Relaxed surfaces of La2WN3 (C2/m)

Miller indices refer to the conventional cell with roughly a = 5.4 Å, b = 13.0 Å, c = 5.4 Å, beta = 95.5°. A slab's termination, or an adsorbate's site, needn't be the most stable one. Unless it was free, the lattice is the bulk crystal's, which may come from another functional.

A (010) slab (8 La, 12 N and 4 W atoms), relaxed in r2SCAN:
24
Lattice="5.3334 0 0 -0.536 5.3091 0 0 0 26.3519" pbc="T T F"
N 1.265 1.402 7.897
La 3.733 1.447 7.906
La 1.065 3.862 7.906
N 3.532 3.907 7.897
N 2.667 0 9.862
W 0.918 1.019 9.857
N -0.268 2.655 9.866
W 3.88 4.29 9.857
N 1.189 1.322 11.905
La 3.764 1.395 11.861
La 1.033 3.914 11.861
N 3.609 3.987 11.905
N 3.856 1.322 14.447
N 0.942 3.987 14.447
La 1.098 1.395 14.491
La 3.7 3.914 14.491
N 0 0 16.49
W 3.584 1.019 16.495
N 2.399 2.655 16.486
W 1.213 4.29 16.495
La 1.066 1.447 18.446
La 3.731 3.862 18.446
N 3.932 1.402 18.455
N 0.866 3.907 18.455
